Relaxed surfaces of AcRh2Ge (Cmcm)

Miller indices refer to the conventional cell with roughly a = 4.4 Å, b = 17.8 Å, c = 4.3 Å. A slab's termination, or an adsorbate's site, needn't be the most stable one. Unless it was free, the lattice is the bulk crystal's, which may come from another functional.

A (131) slab (8 Ac, 8 Ge and 16 Rh atoms), relaxed in r2SCAN:
32
Lattice="6.1805 0 0 1.4754 10.0027 0 0 0 25.6341" pbc="T T F"
Rh 5.405 4.252 8.413
Ge 1.036 2.731 8.714
Ac 2.298 5.884 8.676
Rh 6.936 8.655 8.677
Ge 3.638 2.72 8.771
Ac 3.885 9.619 8.931
Rh 5.412 6.698 9.032
Rh 5.46 1.178 9.427
Rh 2.342 3.264 10.864
Rh 3.971 7.378 11.035
Ac 5.448 4.484 11.319
Ge 0.831 1.377 11.368
Ge 3.935 1.409 11.412
Ac 6.993 8.373 11.518
Rh 2.374 5.607 11.832
Rh 3.881 9.674 12.287
Rh 5.53 1.741 13.347
Rh 7.036 5.808 13.802
Ac 2.418 3.042 14.117
Ge 4 0.003 14.222
Ge 0.924 0.036 14.266
Ac 3.962 6.931 14.315
Rh 5.44 4.037 14.599
Rh 7.068 8.151 14.77
Rh 2.475 0.234 16.207
Rh 3.998 4.717 16.602
Ac 5.525 1.796 16.703
Ge 2.194 8.684 16.92
Ge 5.772 8.695 16.863
Rh 2.474 2.76 16.957
Ac 0.932 5.531 16.958
Rh 4.006 7.163 17.221

A (131) slab with H2O added as an adsorbate (8 Ac, 8 Ge, 2 H, 1 O and 16 Rh atoms), relaxed in r2SCAN with the first 16 atoms held:
35
Lattice="6.1805 0 0 1.4754 10.0027 0 0 0 25.6341" pbc="T T F"
Rh 5.405 4.252 7.163
Ac 2.298 5.884 7.426
Rh 6.936 8.655 7.427
Ge 1.036 2.731 7.464
Ge 3.638 2.72 7.521
Ac 3.885 9.619 7.681
Rh 5.412 6.698 7.782
Rh 5.46 1.178 8.177
Rh 2.342 3.264 9.614
Rh 3.971 7.378 9.785
Ge 0.831 1.377 10.118
Ac 5.448 4.484 10.069
Ge 3.935 1.409 10.162
Ac 6.993 8.373 10.268
Rh 2.374 5.607 10.582
Rh 3.881 9.674 11.037
Rh 5.528 1.751 12.095
Rh 7.021 5.816 12.542
Ac 2.422 3.03 12.86
Ge 0.909 0.036 13.003
Ge 4.009 0.005 12.96
Ac 3.951 6.946 13.054
Rh 5.456 4.036 13.388
Rh 7.06 8.151 13.531
Rh 2.469 0.198 14.941
Rh 3.883 4.784 15.283
Ac 5.532 1.784 15.481
Ge 5.761 8.679 15.622
Rh 2.61 2.699 15.699
Ge 2.165 8.684 15.685
Ac 0.907 5.503 15.753
Rh 3.968 7.18 15.996
H 4.784 4.162 17.216
O 5.661 3.763 17.548
H 5.604 3.677 18.507

A (131) slab with H2O added as an adsorbate (8 Ac, 8 Ge, 2 H, 1 O and 16 Rh atoms), relaxed in r2SCAN with the first 16 atoms held:
35
Lattice="6.1805 0 0 1.4754 10.0027 0 0 0 25.6341" pbc="T T F"
Rh 5.405 4.252 7.163
Ac 2.298 5.884 7.426
Rh 6.936 8.655 7.427
Ge 1.036 2.731 7.464
Ge 3.638 2.72 7.521
Ac 3.885 9.619 7.681
Rh 5.412 6.698 7.782
Rh 5.46 1.178 8.177
Rh 2.342 3.264 9.614
Rh 3.971 7.378 9.785
Ge 0.831 1.377 10.118
Ac 5.448 4.484 10.069
Ge 3.935 1.409 10.162
Ac 6.993 8.373 10.268
Rh 2.374 5.607 10.582
Rh 3.881 9.674 11.037
Rh 5.53 1.739 12.091
Rh 7.029 5.81 12.549
Ac 2.414 3.039 12.861
Ge 0.923 0.034 13.017
Ge 4.003 0.006 12.98
Ac 3.959 6.929 13.062
Rh 5.434 4.03 13.337
Rh 7.066 8.149 13.524
Rh 2.477 0.229 14.958
Rh 3.993 4.703 15.338
Ac 5.556 1.773 15.538
Ge 5.769 8.682 15.618
Rh 2.42 2.771 15.689
Ac 0.918 5.511 15.71
Ge 2.201 8.664 15.662
Rh 4.007 7.141 15.974
H 3.993 3.08 17.628
O 4.672 2.466 18.006
H 4.152 1.807 18.482

A (131) slab with NH3 added as an adsorbate (8 Ac, 8 Ge, 3 H, 1 N and 16 Rh atoms), relaxed in r2SCAN with the first 16 atoms held:
36
Lattice="6.1805 0 0 1.4754 10.0027 0 0 0 25.6341" pbc="T T F"
Rh 5.405 4.252 7.163
Ac 2.298 5.884 7.426
Rh 6.936 8.655 7.427
Ge 1.036 2.731 7.464
Ge 3.638 2.72 7.521
Ac 3.885 9.619 7.681
Rh 5.412 6.698 7.782
Rh 5.46 1.178 8.177
Rh 2.342 3.264 9.614
Rh 3.971 7.378 9.785
Ge 0.831 1.377 10.118
Ac 5.448 4.484 10.069
Ge 3.935 1.409 10.162
Ac 6.993 8.373 10.268
Rh 2.374 5.607 10.582
Rh 3.881 9.674 11.037
Rh 5.53 1.74 12.088
Rh 7.033 5.811 12.549
Ac 2.413 3.036 12.866
Ge 0.924 0.035 13.019
Ge 4.004 0.007 12.98
Ac 3.963 6.927 13.066
Rh 5.426 4.036 13.33
Rh 7.071 8.151 13.527
Rh 2.48 0.235 14.96
Rh 4.006 4.691 15.356
Ac 5.555 1.775 15.546
Ge 5.77 8.679 15.614
Rh 2.428 2.769 15.709
Ac 0.928 5.516 15.683
Ge 2.21 8.665 15.668
Rh 4.014 7.135 15.982
H 3.951 2.598 18.106
N 4.67 1.878 18.195
H 4.179 1.006 18.369
H 5.235 2.086 19.011

A (150) slab (8 Ac, 8 Ge and 16 Rh atoms), relaxed in r2SCAN:
32
Lattice="4.3373 0 0 0 14.1329 0 0 0 25.5063" pbc="T T F"
Ge 3.253 11.404 7.932
Rh 1.084 5.587 8.422
Rh 3.253 13.841 8.482
Ac 3.253 8.015 8.628
Ac 1.084 2.415 8.676
Rh 1.084 10.69 8.824
Rh 3.253 4.681 9.122
Ge 1.084 13.137 9.315
Ge 3.253 0.639 10.72
Rh 1.084 9.059 10.777
Rh 3.253 3.079 11.154
Ac 1.084 5.761 11.328
Ac 3.253 11.425 11.401
Rh 3.253 8.234 11.743
Rh 1.084 13.965 11.696
Ge 1.084 2.295 12.085
Ge 3.253 4.149 13.422
Rh 3.253 6.611 13.81
Rh 1.084 12.342 13.764
Ac 1.084 9.151 14.105
Ac 3.253 0.682 14.178
Rh 1.084 3.364 14.352
Rh 3.253 11.517 14.729
Ge 1.084 5.804 14.786
Ge 3.253 7.439 16.192
Rh 1.084 1.762 16.384
Rh 3.253 9.886 16.682
Ac 3.253 4.029 16.83
Ac 1.084 12.562 16.878
Rh 1.084 6.735 17.024
Rh 3.253 0.856 17.084
Ge 1.084 9.172 17.575

A (150) slab with H2O added as an adsorbate (16 Ac, 16 Ge, 2 H, 1 O and 32 Rh atoms), relaxed in r2SCAN with the first 32 atoms held:
67
Lattice="8.6746 0 0 0 14.1329 0 0 0 25.5063" pbc="T T F"
Ge 3.253 11.404 6.682
Ge 7.59 11.404 6.682
Rh 1.084 5.587 7.172
Rh 5.422 5.587 7.172
Rh 3.253 13.841 7.232
Rh 7.59 13.841 7.232
Ac 1.084 2.415 7.426
Ac 5.422 2.415 7.426
Ac 3.253 8.015 7.378
Ac 7.59 8.015 7.378
Rh 1.084 10.69 7.574
Rh 5.422 10.69 7.574
Rh 3.253 4.681 7.872
Rh 7.59 4.681 7.872
Ge 1.084 13.137 8.065
Ge 5.422 13.137 8.065
Ge 3.253 0.639 9.47
Ge 7.59 0.639 9.47
Rh 1.084 9.059 9.527
Rh 5.422 9.059 9.527
Rh 3.253 3.079 9.904
Rh 7.59 3.079 9.904
Ac 1.084 5.761 10.078
Ac 5.422 5.761 10.078
Ac 3.253 11.425 10.151
Ac 7.59 11.425 10.151
Rh 1.084 13.965 10.446
Rh 5.422 13.965 10.446
Rh 3.253 8.234 10.493
Rh 7.59 8.234 10.493
Ge 1.084 2.295 10.835
Ge 5.422 2.295 10.835
Ge 3.255 4.138 12.175
Ge 7.59 4.136 12.187
Rh 1.085 12.341 12.503
Rh 5.418 12.343 12.504
Rh 3.256 6.606 12.558
Rh 7.588 6.608 12.554
Ac 3.257 0.686 12.934
Ac 7.594 0.674 12.909
Ac 1.084 9.149 12.855
Ac 5.421 9.15 12.852
Rh 1.087 3.361 13.103
Rh 5.421 3.355 13.105
Ge 1.082 5.808 13.524
Ge 5.425 5.802 13.527
Rh 3.251 11.52 13.476
Rh 7.588 11.511 13.457
Ge 3.257 7.438 14.948
Ge 7.586 7.443 14.944
Rh 1.085 1.75 15.123
Rh 5.45 1.754 15.137
Rh 3.252 9.891 15.427
Rh 7.586 9.891 15.425
Ac 3.254 4.039 15.573
Ac 5.43 12.547 15.626
Ac 1.07 12.555 15.626
Ac 7.604 4.081 15.664
Rh 7.605 0.775 15.796
Rh 3.266 0.904 15.841
Rh 1.084 6.743 15.758
Rh 5.423 6.724 15.766
Ge 1.081 9.182 16.316
Ge 5.419 9.167 16.316
H 8.162 2.114 17.697
O 7.955 3.005 18.087
H 7.239 2.838 18.71

A (150) slab with NH3 added as an adsorbate (16 Ac, 16 Ge, 3 H, 1 N and 32 Rh atoms), relaxed in r2SCAN with the first 32 atoms held:
68
Lattice="8.6746 0 0 0 14.1329 0 0 0 25.5063" pbc="T T F"
Ge 3.253 11.404 6.682
Ge 7.59 11.404 6.682
Rh 1.084 5.587 7.172
Rh 5.422 5.587 7.172
Rh 3.253 13.841 7.232
Rh 7.59 13.841 7.232
Ac 1.084 2.415 7.426
Ac 5.422 2.415 7.426
Ac 3.253 8.015 7.378
Ac 7.59 8.015 7.378
Rh 1.084 10.69 7.574
Rh 5.422 10.69 7.574
Rh 3.253 4.681 7.872
Rh 7.59 4.681 7.872
Ge 1.084 13.137 8.065
Ge 5.422 13.137 8.065
Ge 3.253 0.639 9.47
Ge 7.59 0.639 9.47
Rh 1.084 9.059 9.527
Rh 5.422 9.059 9.527
Rh 3.253 3.079 9.904
Rh 7.59 3.079 9.904
Ac 1.084 5.761 10.078
Ac 5.422 5.761 10.078
Ac 3.253 11.425 10.151
Ac 7.59 11.425 10.151
Rh 1.084 13.965 10.446
Rh 5.422 13.965 10.446
Rh 3.253 8.234 10.493
Rh 7.59 8.234 10.493
Ge 1.084 2.295 10.835
Ge 5.422 2.295 10.835
Ge 3.255 4.131 12.187
Ge 7.592 4.141 12.173
Rh 1.078 12.345 12.503
Rh 5.414 12.345 12.504
Rh 3.254 6.606 12.552
Rh 7.591 6.609 12.563
Ac 3.253 0.681 12.917
Ac 7.589 0.691 12.941
Ac 1.082 9.151 12.854
Ac 5.42 9.151 12.854
Rh 1.084 3.355 13.105
Rh 5.427 3.356 13.103
Ge 1.09 5.806 13.523
Ge 5.419 5.806 13.522
Rh 3.244 11.505 13.458
Rh 7.582 11.524 13.468
Ge 3.254 7.442 14.942
Ge 7.591 7.447 14.956
Rh 1.102 1.76 15.149
Rh 5.409 1.767 15.151
Rh 3.236 9.885 15.429
Rh 7.573 9.902 15.425
Ac 7.592 4.054 15.554
Ac 1.087 12.558 15.622
Ac 5.4 12.559 15.623
Ac 3.255 4.075 15.67
Rh 3.256 0.776 15.804
Rh 7.592 0.906 15.845
Rh 1.088 6.735 15.761
Rh 5.421 6.734 15.762
Ge 1.063 9.178 16.317
Ge 5.409 9.178 16.317
H 2.434 2.432 18.167
N 3.112 3.184 18.291
H 3.983 2.714 18.523
H 2.833 3.737 19.095
